Relaxed structures from a DFT study of the reaction Si2H6(g) → Si2H5* + H* (dissociative adsorption) at two neighbouring atoms of a step's edge (bare Si and bare Si) on otherwise H-covered Si(001)-2×1 with unrebonded SB steps

They can include metastable forms and reference structures, such as a clean host or a free molecule. Learned potentials proposed many of the starting structures, and made any amorphous part.

A slab (H104Si206, net moment 2 μB), relaxed in r2SCAN+rVV10 with the first 128 atoms held:
310
Lattice="15.3748 0 0 0 30.7495 0 0 0 27.5" pbc="T T F"
H 1.922 0.789 6
H 5.766 0.789 6
H 9.609 0.789 6
H 13.453 0.789 6
H 1.922 3.055 6
H 5.766 3.055 6
H 9.609 3.055 6
H 13.453 3.055 6
H 1.922 4.633 6
H 5.766 4.633 6
H 9.609 4.633 6
H 13.453 4.633 6
H 1.922 6.899 6
H 5.766 6.899 6
H 9.609 6.899 6
H 13.453 6.899 6
H 1.922 8.476 6
H 5.766 8.476 6
H 9.609 8.476 6
H 13.453 8.476 6
H 1.922 10.742 6
H 5.766 10.742 6
H 9.609 10.742 6
H 13.453 10.742 6
H 1.922 12.32 6
H 5.766 12.32 6
H 9.609 12.32 6
H 13.453 12.32 6
H 1.922 14.586 6
H 5.766 14.586 6
H 9.609 14.586 6
H 13.453 14.586 6
H 1.922 16.164 6
H 5.766 16.164 6
H 9.609 16.164 6
H 13.453 16.164 6
H 1.922 18.43 6
H 5.766 18.43 6
H 9.609 18.43 6
H 13.453 18.43 6
H 1.922 20.007 6
H 5.766 20.007 6
H 9.609 20.007 6
H 13.453 20.007 6
H 1.922 22.273 6
H 5.766 22.273 6
H 9.609 22.273 6
H 13.453 22.273 6
H 1.922 23.851 6
H 5.766 23.851 6
H 9.609 23.851 6
H 13.453 23.851 6
H 1.922 26.117 6
H 5.766 26.117 6
H 9.609 26.117 6
H 13.453 26.117 6
H 1.922 27.695 6
H 5.766 27.695 6
H 9.609 27.695 6
H 13.453 27.695 6
H 1.922 29.961 6
H 5.766 29.961 6
H 9.609 29.961 6
H 13.453 29.961 6
Si 1.922 1.922 6.968
Si 5.766 1.922 6.968
Si 9.609 1.922 6.968
Si 13.453 1.922 6.968
Si 1.922 5.766 6.968
Si 5.766 5.766 6.968
Si 9.609 5.766 6.968
Si 13.453 5.766 6.968
Si 1.922 9.609 6.968
Si 5.766 9.609 6.968
Si 9.609 9.609 6.968
Si 13.453 9.609 6.968
Si 1.922 13.453 6.968
Si 5.766 13.453 6.968
Si 9.609 13.453 6.968
Si 13.453 13.453 6.968
Si 1.922 17.297 6.968
Si 5.766 17.297 6.968
Si 9.609 17.297 6.968
Si 13.453 17.297 6.968
Si 1.922 21.14 6.968
Si 5.766 21.14 6.968
Si 9.609 21.14 6.968
Si 13.453 21.14 6.968
Si 1.922 24.984 6.968
Si 5.766 24.984 6.968
Si 9.609 24.984 6.968
Si 13.453 24.984 6.968
Si 1.922 28.828 6.968
Si 5.766 28.828 6.968
Si 9.609 28.828 6.968
Si 13.453 28.828 6.968
Si 0 1.922 8.327
Si 3.844 1.922 8.327
Si 7.687 1.922 8.327
Si 11.531 1.922 8.327
Si 0 5.766 8.327
Si 3.844 5.766 8.327
Si 7.687 5.766 8.327
Si 11.531 5.766 8.327
Si 0 9.609 8.327
Si 3.844 9.609 8.327
Si 7.687 9.609 8.327
Si 11.531 9.609 8.327
Si 0 13.453 8.327
Si 3.844 13.453 8.327
Si 7.687 13.453 8.327
Si 11.531 13.453 8.327
Si 0 17.297 8.327
Si 3.844 17.297 8.327
Si 7.687 17.297 8.327
Si 11.531 17.297 8.327
Si 0 21.14 8.327
Si 3.844 21.14 8.327
Si 7.687 21.14 8.327
Si 11.531 21.14 8.327
Si 0 24.984 8.327
Si 3.844 24.984 8.327
Si 7.687 24.984 8.327
Si 11.531 24.984 8.327
Si 0 28.828 8.327
Si 3.844 28.828 8.327
Si 7.687 28.828 8.327
Si 11.531 28.828 8.327
Si 0 0.002 9.624
Si 3.844 0.002 9.624
Si 7.688 0.002 9.624
Si 11.531 0.002 9.624
Si 0.002 7.685 9.623
Si 3.844 7.685 9.624
Si 7.689 7.686 9.625
Si 11.53 7.686 9.625
Si 0.001 3.843 9.745
Si 3.843 3.844 9.746
Si 7.688 3.844 9.745
Si 11.53 3.844 9.746
Si 3.861 11.514 9.714
Si 7.672 11.514 9.716
Si 11.546 11.514 9.716
Si 15.358 11.515 9.715
Si 3.861 15.372 9.684
Si 7.663 15.37 9.686
Si 11.554 15.37 9.686
Si 15.357 15.372 9.685
Si 3.878 19.218 9.682
Si 7.653 19.217 9.683
Si 11.565 19.218 9.683
Si 15.34 19.218 9.683
Si 3.864 23.065 9.686
Si 7.667 23.065 9.686
Si 11.551 23.065 9.686
Si 15.355 23.065 9.686
Si 3.861 26.923 9.714
Si 7.67 26.923 9.714
Si 11.548 26.923 9.714
Si 15.358 26.923 9.714
Si 1.922 0.021 10.932
Si 5.766 0.006 10.932
Si 9.609 0.021 10.932
Si 13.453 0.006 10.932
Si 1.923 7.666 10.932
Si 5.766 7.679 10.931
Si 9.609 7.669 10.937
Si 13.455 7.677 10.928
Si 1.922 15.328 10.995
Si 9.609 15.325 10.988
Si 1.922 19.218 10.954
Si 9.61 19.215 10.955
Si 1.922 23.109 10.995
Si 9.609 23.109 10.994
Si 13.454 3.842 11.15
Si 1.922 11.443 11.053
Si 9.61 11.442 11.058
Si 5.766 11.516 11.139
Si 13.452 11.517 11.139
Si 5.762 15.385 11.099
Si 13.455 15.386 11.099
Si 5.765 19.216 11.126
Si 13.452 19.216 11.127
Si 5.765 23.051 11.1
Si 13.453 23.05 11.1
Si 5.765 26.919 11.14
Si 13.453 26.918 11.14
Si 1.922 26.994 11.052
Si 9.609 26.994 11.052
Si 1.922 3.843 11.153
Si 5.766 3.843 11.152
Si 9.609 3.844 11.154
Si 1.922 13.383 12.334
Si 9.609 13.377 12.347
Si 1.921 17.286 12.269
Si 9.609 17.279 12.267
Si 1.922 21.15 12.268
Si 9.609 21.149 12.267
Si 1.922 25.054 12.334
Si 9.609 25.054 12.333
Si 1.922 1.831 12.416
Si 5.766 1.825 12.411
Si 9.609 1.831 12.416
Si 13.453 1.825 12.411
Si 1.923 5.856 12.416
Si 5.766 5.862 12.412
Si 9.608 5.856 12.418
Si 13.455 5.859 12.408
Si 1.923 9.487 12.4
Si 5.764 9.501 12.403
Si 9.609 9.49 12.409
Si 13.458 9.499 12.399
Si 1.922 28.949 12.399
Si 5.766 28.934 12.407
Si 9.609 28.949 12.399
Si 13.453 28.934 12.408
Si 5.76 13.475 12.499
Si 13.458 13.477 12.5
Si 5.764 17.291 12.523
Si 13.451 17.291 12.526
Si 5.765 21.142 12.522
Si 13.453 21.141 12.522
Si 5.765 24.956 12.496
Si 13.453 24.955 12.496
Si -0.001 1.21 13.629
Si 3.845 1.21 13.629
Si 7.687 1.21 13.629
Si 11.532 1.21 13.628
Si 0 6.476 13.628
Si 3.845 6.477 13.629
Si 7.686 6.48 13.631
Si 11.535 6.472 13.625
Si 0.001 8.887 13.622
Si 3.844 8.888 13.623
Si 7.682 8.893 13.626
Si 11.54 8.882 13.615
Si 0.001 29.548 13.624
Si 3.843 29.548 13.624
Si 7.688 29.548 13.624
Si 11.531 29.548 13.624
Si 7.754 13.53 13.742
Si 11.463 13.537 13.742
Si 0.074 13.479 13.773
Si 3.769 13.478 13.774
Si 0.111 17.297 13.763
Si 3.732 17.297 13.763
Si 7.799 17.302 13.757
Si 11.417 17.299 13.763
Si 0.111 21.139 13.762
Si 3.732 21.139 13.761
Si 7.798 21.144 13.76
Si 11.42 21.142 13.76
Si 0.071 24.957 13.768
Si 3.773 24.957 13.768
Si 7.758 24.96 13.768
Si 11.46 24.958 13.768
H 0.093 12.261 14.643
H 3.749 12.261 14.644
H 0.087 26.174 14.64
H 3.756 26.174 14.64
H 7.775 26.179 14.637
H 11.444 26.176 14.638
H 3.847 1.738 15.025
H 7.684 1.738 15.025
H 11.535 1.738 15.025
H 15.371 1.738 15.025
H 3.847 5.949 15.025
H 11.54 5.949 15.024
H 15.371 5.947 15.024
H 7.683 5.952 15.028
H 0.004 9.419 15.017
H 3.839 9.419 15.018
H 7.668 9.424 15.02
H 11.566 9.4 15.014
Si 0.716 15.388 14.999
Si 3.127 15.387 15
Si 8.399 15.393 15.006
Si 10.807 15.391 15.014
Si 0.718 19.219 14.98
Si 3.125 19.218 14.98
Si 8.404 19.224 14.978
Si 10.81 19.223 14.98
Si 0.716 23.049 14.996
Si 3.127 23.049 14.996
Si 8.403 23.053 14.996
Si 10.814 23.052 14.996
H 0.008 29.018 15.019
H 3.836 29.018 15.019
H 7.695 29.018 15.019
H 11.523 29.018 15.019
H 9.712 11.447 15.269
H 0.177 15.406 16.391
H 3.665 15.405 16.392
H 7.84 15.436 16.388
H 11.357 15.421 16.401
H 0.181 19.219 16.373
H 3.662 19.219 16.373
H 7.865 19.219 16.37
H 11.348 19.221 16.373
H 0.18 23.031 16.389
H 3.663 23.031 16.389
H 7.867 23.033 16.388
H 11.351 23.031 16.389
Si 10.016 11.174 16.699
H 11.474 11.356 16.917
H 9.661 9.762 16.998
H 7.385 12.69 17.653
Si 8.803 12.611 18.089
H 9.383 13.977 18.068
H 8.846 12.108 19.486
